Relaxed structures from a DFT study of these cases:
- Cu (Fm-3m)
- pseudomorphic Cu on Rh(111)

They can include metastable forms and reference structures, such as a clean host or a free molecule. Learned potentials proposed many of the starting structures, and made any amorphous part.

Whole layers (CuRh8, net moment 0.3 μB), relaxed in r2SCAN+rVV10 with the first 2 atoms held:
9
Lattice="2.6787 0 0 1.3393 2.3198 0 0 0 37.3" pbc="T T F"
Rh 1.339 0.773 2
Rh 2.679 1.547 4.187
Rh 0 0 6.352
Rh 1.339 0.774 8.552
Rh 2.679 1.547 10.74
Rh 2.679 0.001 12.931
Rh 1.339 0.774 15.114
Rh 2.679 1.548 17.283
Cu 2.679 0.002 19.356

Whole layers (CuRh8, net moment 0.4 μB), relaxed in r2SCAN+rVV10 with the first 2 atoms held:
9
Lattice="2.6787 0 0 1.3393 2.3198 0 0 0 37.3" pbc="T T F"
Rh 1.339 0.773 2
Rh 2.679 1.547 4.187
Rh 0 0 6.352
Rh 1.34 0.773 8.551
Rh 2.679 1.546 10.738
Rh 1.34 2.319 12.929
Rh 1.34 0.773 15.116
Rh 2.679 1.546 17.278
Cu 1.34 0.773 19.356

Whole layers (CuRh8), relaxed in PBEsol with the first 2 atoms held:
9
Lattice="2.673 0 0 1.3365 2.3149 0 0 0 37.2213" pbc="T T F"
Rh 1.337 0.772 1.996
Rh 2.673 1.543 4.178
Rh 0 0 6.34
Rh 1.337 0.772 8.533
Rh 2.673 1.543 10.716
Rh 0 0 12.902
Rh 1.337 0.771 15.081
Rh 2.673 1.543 17.243
Cu 0 0 19.313

Whole layers (CuRh8), relaxed in rev-vdW-DF2 with the first 2 atoms held:
9
Lattice="2.6953 0 0 1.3476 2.3342 0 0 0 37.5313" pbc="T T F"
Rh 1.348 0.778 2.012
Rh 2.695 1.556 4.213
Rh 0 0 6.392
Rh 1.348 0.778 8.604
Rh 2.695 1.556 10.805
Rh 0 0 13.009
Rh 1.348 0.778 15.205
Rh 2.695 1.556 17.386
Cu 2.695 0 19.486

Whole layers (CuRh8), relaxed in RPBE with the first 2 atoms held:
9
Lattice="2.725 0 0 1.3625 2.36 0 0 0 37.946" pbc="T T F"
Rh 1.363 0.787 2.035
Rh 2.725 1.573 4.26
Rh 0 0 6.461
Rh 1.363 0.786 8.697
Rh 2.725 1.573 10.924
Rh 1.362 2.359 13.152
Rh 1.362 0.786 15.373
Rh 2.725 1.573 17.576
Cu 2.725 0 19.71

Whole layers (Cu2Rh8, net moment 0.3 μB), relaxed in r2SCAN+rVV10 with the first 2 atoms held:
10
Lattice="2.6787 0 0 1.3393 2.3198 0 0 0 37.3" pbc="T T F"
Rh 1.339 0.773 2
Rh 2.679 1.547 4.187
Rh 0 0 6.354
Rh 1.339 0.773 8.553
Rh 2.678 1.546 10.739
Rh 1.339 2.319 12.93
Rh 1.339 0.772 15.113
Rh 2.678 1.545 17.284
Cu 1.339 2.318 19.38
Cu 1.339 0.772 21.294

Whole layers (Cu2Rh8, net moment 0.3 μB), relaxed in r2SCAN+rVV10 with the first 2 atoms held:
10
Lattice="2.6787 0 0 1.3393 2.3198 0 0 0 37.3" pbc="T T F"
Rh 1.339 0.773 2
Rh 2.679 1.547 4.187
Rh 0 0 6.354
Rh 1.34 0.773 8.553
Rh 2.679 1.547 10.74
Rh 0 0 12.93
Rh 1.34 0.774 15.113
Rh 2.679 1.548 17.283
Cu 2.679 0.002 19.383
Cu 2.679 1.548 21.302

Whole layers (Cu2Rh8), relaxed in PBEsol with the first 2 atoms held:
10
Lattice="2.673 0 0 1.3365 2.3149 0 0 0 37.2213" pbc="T T F"
Rh 1.337 0.772 1.996
Rh 2.673 1.543 4.178
Rh 0 0 6.339
Rh 1.336 0.772 8.533
Rh 2.673 1.543 10.714
Rh 0 0 12.901
Rh 1.336 0.771 15.079
Rh 2.673 1.543 17.242
Cu 1.336 2.314 19.34
Cu 1.336 0.771 21.258

Whole layers (Cu2Rh8), relaxed in rev-vdW-DF2 with the first 2 atoms held:
10
Lattice="2.6953 0 0 1.3476 2.3342 0 0 0 37.5313" pbc="T T F"
Rh 1.348 0.778 2.012
Rh 2.695 1.556 4.213
Rh 1.347 2.333 6.392
Rh 1.347 0.775 8.605
Rh 2.694 1.552 10.805
Rh 1.346 2.328 13.009
Rh 1.346 0.771 15.206
Rh 2.694 1.549 17.388
Cu 1.346 2.327 19.508
Cu 1.346 0.771 21.46

Whole layers (Cu2Rh8), relaxed in RPBE with the first 2 atoms held:
10
Lattice="2.725 0 0 1.3625 2.36 0 0 0 37.946" pbc="T T F"
Rh 1.363 0.787 2.035
Rh 2.725 1.573 4.26
Rh 1.362 2.359 6.46
Rh 1.362 0.786 8.698
Rh 2.725 1.572 10.922
Rh 1.362 2.359 13.151
Rh 1.362 0.786 15.372
Rh 2.725 1.573 17.577
Cu 1.362 2.359 19.733
Cu 1.362 0.786 21.734

Whole layers (Cu3Rh8, net moment 0.3 μB), relaxed in r2SCAN+rVV10 with the first 2 atoms held:
11
Lattice="2.6787 0 0 1.3393 2.3198 0 0 0 37.3" pbc="T T F"
Rh 1.339 0.773 2
Rh 2.679 1.547 4.187
Rh 2.679 0.003 6.354
Rh 1.341 0.779 8.552
Rh 2.681 1.555 10.739
Rh 2.681 0.011 12.93
Rh 1.343 0.786 15.111
Rh 2.682 1.561 17.286
Cu 2.682 0.016 19.382
Cu 1.343 0.791 21.329
Cu 2.683 1.565 23.253

Whole layers (Cu3Rh8, net moment 0.3 μB), relaxed in r2SCAN+rVV10 with the first 2 atoms held:
11
Lattice="2.6787 0 0 1.3393 2.3198 0 0 0 37.3" pbc="T T F"
Rh 1.339 0.773 2
Rh 2.679 1.547 4.187
Rh 2.679 0.001 6.354
Rh 1.34 0.775 8.552
Rh 2.679 1.55 10.739
Rh 2.679 0.004 12.93
Rh 1.34 0.778 15.111
Rh 2.679 1.551 17.286
Cu 2.68 0.006 19.381
Cu 1.341 0.781 21.334
Cu 2.68 0.009 23.264

Whole layers (Cu3Rh8), relaxed in PBEsol with the first 2 atoms held:
11
Lattice="2.673 0 0 1.3365 2.3149 0 0 0 37.2213" pbc="T T F"
Rh 1.337 0.772 1.996
Rh 2.673 1.543 4.178
Rh 2.673 0.001 6.339
Rh 1.337 0.773 8.533
Rh 2.674 1.546 10.715
Rh 2.674 0.003 12.9
Rh 1.337 0.775 15.078
Rh 2.674 1.547 17.246
Cu 2.674 0.004 19.342
Cu 1.338 0.776 21.296
Cu 2.674 1.548 23.222

Whole layers (Cu3Rh8), relaxed in rev-vdW-DF2 with the first 2 atoms held:
11
Lattice="2.6953 0 0 1.3476 2.3342 0 0 0 37.5313" pbc="T T F"
Rh 1.348 0.778 2.012
Rh 2.695 1.556 4.213
Rh 2.696 0.002 6.392
Rh 1.349 0.782 8.603
Rh 2.697 1.562 10.804
Rh 2.697 0.007 13.007
Rh 1.35 0.787 15.203
Rh 2.697 1.565 17.389
Cu 2.698 0.01 19.509
Cu 1.35 0.789 21.488
Cu 2.698 1.567 23.45

Whole layers (Cu3Rh8), relaxed in RPBE with the first 2 atoms held:
11
Lattice="2.725 0 0 1.3625 2.36 0 0 0 37.946" pbc="T T F"
Rh 1.363 0.787 2.035
Rh 2.725 1.573 4.26
Rh 0 0 6.46
Rh 1.363 0.787 8.698
Rh 2.725 1.573 10.923
Rh 0 0 13.15
Rh 1.363 0.787 15.37
Rh 2.725 1.575 17.58
Cu 2.726 0.004 19.737
Cu 1.364 0.792 21.77
Cu 2.726 1.579 23.78

Whole layers (CuRh8, net moment 0.5 μB), relaxed in r2SCAN+rVV10 with the first 2 atoms held:
9
Lattice="2.6787 0 0 1.3393 2.3198 0 0 0 37.3" pbc="T T F"
Rh 1.339 0.773 2
Rh 2.679 1.547 4.187
Rh 0 0 6.354
Rh 1.339 0.773 8.551
Rh 2.678 1.546 10.742
Rh 2.678 0 12.924
Rh 1.339 0.773 15.094
Cu 2.678 1.546 17.191
Rh 2.678 0 19.252

Whole layers (CuRh8, net moment 0.5 μB), relaxed in r2SCAN+rVV10 with the first 2 atoms held:
9
Lattice="2.6787 0 0 1.3393 2.3198 0 0 0 37.3" pbc="T T F"
Rh 1.339 0.773 2
Rh 2.679 1.547 4.187
Rh 0 0 6.355
Rh 1.34 0.773 8.551
Rh 2.679 1.546 10.742
Rh 0.001 0 12.923
Rh 1.34 0.773 15.095
Cu 2.679 1.546 17.195
Rh 1.34 0.773 19.265

Whole layers (CuRh8), relaxed in PBEsol with the first 2 atoms held:
9
Lattice="2.673 0 0 1.3365 2.3149 0 0 0 37.2213" pbc="T T F"
Rh 1.337 0.772 1.996
Rh 2.673 1.543 4.178
Rh 0 0 6.34
Rh 1.337 0.772 8.532
Rh 2.673 1.543 10.718
Rh 0 0 12.897
Rh 1.337 0.772 15.061
Cu 2.673 1.543 17.154
Rh 0 0 19.207

Whole layers (CuRh8), relaxed in rev-vdW-DF2 with the first 2 atoms held:
9
Lattice="2.6953 0 0 1.3476 2.3342 0 0 0 37.5313" pbc="T T F"
Rh 1.348 0.778 2.012
Rh 2.695 1.556 4.213
Rh 0 0 6.393
Rh 1.348 0.778 8.603
Rh 2.695 1.556 10.807
Rh 0 0 13.003
Rh 1.348 0.778 15.186
Cu 2.696 1.556 17.302
Rh 0 0 19.38

Whole layers (CuRh8, net moment 0.5 μB), relaxed in RPBE with the first 2 atoms held:
9
Lattice="2.725 0 0 1.3625 2.36 0 0 0 37.946" pbc="T T F"
Rh 1.363 0.787 2.035
Rh 2.725 1.573 4.26
Rh 0 0 6.461
Rh 1.362 0.787 8.696
Rh 2.725 1.573 10.925
Rh 2.725 0 13.145
Rh 1.362 0.787 15.35
Cu 2.725 1.573 17.507
Rh 2.725 0 19.622
